Relaxed structures from a DFT study of the step O-H* + Si(nPr)Cl3 → O-Si(nPr)Cl2* + HCl on α-cristobalite SiO2(101) with 4.9 single silanols per nm²

They can include metastable forms, forms that only their symmetry keeps from distorting, and reference structures, such as a clean host or a free molecule. Many lattices were held, and may come from another functional. Learned potentials proposed many of the starting structures, and made any amorphous part.

A slab (3 C, 2 Cl, 22 H, 64 O and 33 Si atoms), relaxed in r2SCAN+rVV10 with the first 40 atoms held:
124
Lattice="12.8567 0 0 -2.0524 12.6918 0 0 0 21" pbc="T T F"
H 7.08 2.814 4.75
H 3.353 5.987 4.75
H -0.375 9.16 4.75
H 8.755 12.333 4.75
H 1.73 0.184 5.224
H 10.859 3.357 5.224
H 7.132 6.53 5.224
H 3.405 9.703 5.224
O 5.86 1.102 6.082
Si 6.589 2.542 6.105
O 2.133 4.275 6.082
Si 2.862 5.715 6.105
O 11.262 7.448 6.082
Si -0.866 8.888 6.105
O 7.535 10.621 6.082
Si 8.264 12.061 6.105
O 9.267 0.518 6.524
O 5.539 3.691 6.524
O 1.812 6.864 6.524
O 10.941 10.037 6.524
Si 2.254 0.295 6.593
O 0 2.816 6.648
Si 11.383 3.467 6.593
O 9.129 5.989 6.648
Si 7.656 6.64 6.593
O 5.402 9.162 6.648
Si 3.929 9.813 6.593
O 1.675 12.335 6.648
O 2.383 1.84 7.04
O 11.512 5.013 7.04
O 7.785 8.186 7.04
O 4.058 11.358 7.04
Si 5.232 0.017 7.095
Si 1.505 3.19 7.095
Si 10.634 6.363 7.095
Si 6.907 9.536 7.095
O 7.806 2.577 7.164
O 4.078 5.75 7.164
O 0.351 8.923 7.164
O 9.481 12.096 7.164
Si 9.11 1.721 7.601
O 10.409 2.68 7.615
Si 5.379 4.891 7.603
O 6.681 5.848 7.616
Si 1.651 8.064 7.603
O 2.951 9.024 7.618
Si 10.774 11.238 7.599
O -0.772 12.186 7.62
O 5.243 0.625 8.596
O 1.531 3.841 8.568
O 10.679 7.015 8.569
O 6.911 10.188 8.57
O 8.948 1.148 9.101
O 5.194 4.301 9.097
O 1.466 7.477 9.099
O 10.519 10.664 9.088
O 0.154 2.124 9.991
Si 0.885 3.569 10.015
O 9.219 5.348 9.963
Si 10.008 6.76 10.007
O 5.484 8.534 10.015
Si 6.266 9.953 10.028
Si 4.62 0.404 10.068
O 1.747 11.694 10.074
O 8.988 7.963 10.343
O 3.615 1.623 10.413
O -0.167 4.745 10.363
O 5.26 11.161 10.392
Si 9.444 1.377 10.629
Si 5.7 4.527 10.622
Si 1.954 7.665 10.633
Si 11.048 10.831 10.605
O -0.342 10.165 10.725
O 10.914 0.754 10.879
O 7.172 3.907 10.854
O 3.432 7.07 10.868
O 9.578 2.948 10.988
O 5.827 6.098 10.965
O 2.043 9.233 11.026
O -1.639 12.383 11.02
Si 12.468 1.094 11.13
O 2.059 3.632 11.123
Si 8.713 4.304 11.103
O 11.169 6.768 11.138
Si 4.976 7.462 11.128
O 7.459 9.974 11.119
Si 1.17 10.584 11.091
O 5.78 0.403 11.191
Si 3.376 2.782 11.523
Si -0.377 5.887 11.496
Si 8.744 9.078 11.493
O 8.382 0.634 11.581
O 4.66 3.763 11.599
O 0.91 6.865 11.579
O 10.04 10.049 11.605
Si 5.092 12.287 11.556
O -0.145 1.77 12.593
O 8.923 5 12.565
O 5.167 8.086 12.613
O 1.248 11.201 12.592
H 0.773 1.772 12.905
H 9.821 4.936 12.922
O -0.73 5.191 12.927
H 6.078 8.198 12.921
O 8.36 8.348 12.897
O 2.965 2.154 12.965
O 5.026 11.649 13.033
H -0.337 4.329 13.109
H 8.713 7.464 13.053
H -0.792 8.833 13.123
H 4.531 10.838 13.198
H 3.538 1.524 13.419
C -0.59 8.714 14.194
Si 1.316 10.813 14.162
H 0.27 8.039 14.274
H 10.829 7.11 14.429
Cl 2.869 9.506 14.442
H -1.057 10.796 14.635
H 10.179 8.722 14.791
C -0.243 10.079 14.809
C 11.06 8.082 14.876
Cl 1.786 12.55 15.155
H 11.258 7.916 15.939
H -0.141 9.989 15.898

A slab (3 C, 2 Cl, 22 H, 64 O and 33 Si atoms), relaxed in rev-vdW-DF2 with the first 40 atoms held:
124
Lattice="12.8567 0 0 -2.0524 12.6918 0 0 0 21" pbc="T T F"
H 7.08 2.814 4.75
H 3.353 5.987 4.75
H -0.375 9.16 4.75
H 8.755 12.333 4.75
H 1.73 0.184 5.224
H 10.859 3.357 5.224
H 7.132 6.53 5.224
H 3.405 9.703 5.224
O 5.86 1.102 6.082
Si 6.589 2.542 6.105
O 2.133 4.275 6.082
Si 2.862 5.715 6.105
O 11.262 7.448 6.082
Si -0.866 8.888 6.105
O 7.535 10.621 6.082
Si 8.264 12.061 6.105
O 9.267 0.518 6.524
O 5.539 3.691 6.524
O 1.812 6.864 6.524
O 10.941 10.037 6.524
Si 2.254 0.295 6.593
O 0 2.816 6.648
Si 11.383 3.467 6.593
O 9.129 5.989 6.648
Si 7.656 6.64 6.593
O 5.402 9.162 6.648
Si 3.929 9.813 6.593
O 1.675 12.335 6.648
O 2.383 1.84 7.04
O 11.512 5.013 7.04
O 7.785 8.186 7.04
O 4.058 11.358 7.04
Si 5.232 0.017 7.095
Si 1.505 3.19 7.095
Si 10.634 6.363 7.095
Si 6.907 9.536 7.095
O 7.806 2.577 7.164
O 4.078 5.75 7.164
O 0.351 8.923 7.164
O 9.481 12.096 7.164
Si 9.111 1.716 7.623
O 10.419 2.681 7.645
Si 5.379 4.886 7.624
O 6.69 5.848 7.646
Si 1.652 8.059 7.625
O 2.961 9.024 7.649
Si 10.775 11.233 7.621
O -0.762 12.186 7.651
O 5.245 0.633 8.609
O 1.534 3.851 8.578
O 10.684 7.026 8.579
O 6.909 10.196 8.583
O 8.94 1.133 9.131
O 5.18 4.281 9.124
O 1.454 7.459 9.129
O 10.504 10.653 9.119
O 0.159 2.103 10.009
Si 0.875 3.57 10.029
O 9.215 5.334 9.973
Si 9.997 6.764 10.022
O 5.479 8.52 10.039
Si 6.253 9.958 10.05
Si 4.606 0.403 10.088
O 1.743 11.673 10.086
O 8.954 7.966 10.348
O 3.576 1.619 10.43
O -0.206 4.741 10.368
O 5.227 11.165 10.413
Si 11.053 10.806 10.646
Si 9.454 1.36 10.667
Si 5.709 4.501 10.656
Si 1.96 7.636 10.673
O -0.336 10.107 10.751
O 10.924 0.704 10.915
O 7.183 3.85 10.879
O 3.441 7.013 10.9
O 9.625 2.939 11.033
O 5.871 6.079 11.004
Si 8.725 4.289 11.136
O 2.08 9.212 11.077
Si 1.178 10.561 11.126
O -1.6 12.363 11.078
O 5.757 0.421 11.239
Si 12.483 1.076 11.173
O 2.048 3.665 11.155
O 11.154 6.791 11.175
Si 4.989 7.439 11.169
O 7.447 10.001 11.16
Si -0.401 5.874 11.53
Si 8.723 9.069 11.53
O 8.378 0.635 11.635
Si 3.355 2.779 11.562
O 0.907 6.842 11.636
Si 5.075 12.287 11.603
O 4.664 3.744 11.656
O 10.04 10.029 11.665
O -0.137 1.779 12.641
O 8.922 5.008 12.606
O 1.241 11.2 12.632
O 5.173 8.067 12.667
O 8.318 8.311 12.931
H 0.794 1.784 12.953
O 2.908 2.147 13.006
H 9.831 4.941 12.967
O -0.783 5.152 12.959
H 8.636 7.394 13.046
H 6.096 8.176 12.975
H -0.415 4.26 13.113
O 5.017 11.642 13.091
H -0.822 8.792 13.223
H 4.498 10.836 13.265
H 3.478 1.512 13.482
Si 1.299 10.816 14.219
C -0.609 8.701 14.304
H 0.265 8.033 14.395
Cl 2.864 9.503 14.517
H 10.834 7.07 14.597
H -1.092 10.805 14.683
H 10.148 8.692 14.904
C -0.271 10.088 14.88
C 11.05 8.069 15.011
Cl 1.778 12.577 15.201
H -0.166 10.032 15.98
H 11.252 7.944 16.088

A slab (3 C, 2 Cl, 22 H, 64 O and 33 Si atoms), relaxed in PBEsol with the first 40 atoms held:
124
Lattice="12.8567 0 0 -2.0524 12.6918 0 0 0 21" pbc="T T F"
H 7.08 2.814 4.75
H 3.353 5.987 4.75
H -0.375 9.16 4.75
H 8.755 12.333 4.75
H 1.73 0.184 5.224
H 10.859 3.357 5.224
H 7.132 6.53 5.224
H 3.405 9.703 5.224
O 5.86 1.102 6.082
Si 6.589 2.542 6.105
O 2.133 4.275 6.082
Si 2.862 5.715 6.105
O 11.262 7.448 6.082
Si -0.866 8.888 6.105
O 7.535 10.621 6.082
Si 8.264 12.061 6.105
O 9.267 0.518 6.524
O 5.539 3.691 6.524
O 1.812 6.864 6.524
O 10.941 10.037 6.524
Si 2.254 0.295 6.593
O 0 2.816 6.648
Si 11.383 3.467 6.593
O 9.129 5.989 6.648
Si 7.656 6.64 6.593
O 5.402 9.162 6.648
Si 3.929 9.813 6.593
O 1.675 12.335 6.648
O 2.383 1.84 7.04
O 11.512 5.013 7.04
O 7.785 8.186 7.04
O 4.058 11.358 7.04
Si 5.232 0.017 7.095
Si 1.505 3.19 7.095
Si 10.634 6.363 7.095
Si 6.907 9.536 7.095
O 7.806 2.577 7.164
O 4.078 5.75 7.164
O 0.351 8.923 7.164
O 9.481 12.096 7.164
Si 9.114 1.721 7.617
O 10.417 2.682 7.634
Si 5.381 4.889 7.62
O 6.687 5.85 7.635
Si 1.653 8.062 7.621
O 2.958 9.024 7.637
Si 10.777 11.236 7.617
O -0.763 12.186 7.639
O 5.228 0.607 8.616
O 1.537 3.853 8.57
O 10.689 7.021 8.574
O 6.905 10.172 8.591
O 8.959 1.167 9.135
O 5.199 4.297 9.125
O 1.462 7.487 9.133
O 10.518 10.684 9.124
O 0.172 2.103 9.992
Si 0.88 3.569 10.016
O 9.184 5.356 9.952
Si 9.992 6.766 10.008
Si 4.613 0.398 10.105
O 5.428 8.55 10.058
Si 6.25 9.956 10.059
O 1.737 11.681 10.147
O -0.205 4.732 10.348
O 8.97 7.981 10.323
O 3.599 1.624 10.445
O 5.266 11.194 10.417
Si 9.447 1.414 10.673
Si 5.688 4.536 10.664
Si 1.926 7.654 10.688
Si 11.026 10.841 10.661
O -0.365 10.159 10.802
O 7.163 3.917 10.938
O 3.405 7.053 10.949
O 10.917 0.79 10.956
O 9.586 2.988 11.046
O 5.82 6.112 11.003
O 2.053 3.674 11.131
Si 8.708 4.347 11.147
O 2.018 9.218 11.124
O -1.65 12.39 11.113
O 5.775 0.423 11.236
Si 12.482 1.126 11.187
O 11.144 6.772 11.158
Si 4.953 7.473 11.193
O 7.432 9.96 11.175
Si 1.149 10.581 11.182
Si -0.417 5.853 11.51
Si 8.727 9.051 11.526
O 8.382 0.672 11.633
Si 3.352 2.792 11.554
O 0.876 6.831 11.626
Si 5.098 12.308 11.603
O 4.648 3.765 11.653
O 10.01 10.049 11.658
O -0.092 1.867 12.624
O 8.962 5.097 12.589
O 5.17 8.082 12.689
O 1.223 11.208 12.689
H 0.858 1.895 12.891
H 9.896 5.045 12.895
O -0.816 5.111 12.92
H 8.625 7.312 12.948
O 8.37 8.259 12.914
O 2.868 2.182 12.994
H -0.499 4.19 13.023
H 6.103 8.202 12.963
O 5.058 11.683 13.094
H 4.473 10.933 13.314
H -0.679 8.792 13.421
H 3.403 1.529 13.49
Si 1.333 10.908 14.284
C -0.49 8.753 14.51
H 0.397 8.106 14.643
Cl 2.956 9.685 14.608
H -1.027 10.85 14.838
H 10.999 7.099 14.856
H 10.249 8.708 15.026
C -0.181 10.16 15.029
Cl 3.821 0.034 15.165
C 11.169 8.129 15.211
H -0.036 10.148 16.127
H 11.329 8.083 16.302
